Relaxed surfaces of HfZr2N4 (R-3m)

Miller indices refer to the conventional cell with roughly a = 3.4 Å, c = 25.5 Å. A slab's termination, or an adsorbate's site, needn't be the most stable one. Unless it was free, the lattice is the bulk crystal's, which may come from another functional.

A (0001) slab (2 Hf, 8 N and 4 Zr atoms), relaxed in r2SCAN:
14
Lattice="3.4146 0 0 -1.7073 2.9571 0 0 0 30.1916" pbc="T T F"
N 0 0 7.423
Zr 1.707 0.986 8.053
N 0 1.971 9.737
Hf 0 0 10.859
N 1.707 0.986 11.984
Zr 0 1.971 13.683
N 0 0 14.217
N 0 1.971 15.975
Zr 0 0 16.508
N 1.707 0.986 18.207
Hf 0 1.971 19.332
N 0 0 20.454
Zr 1.707 0.986 22.139
N 0 1.971 22.768
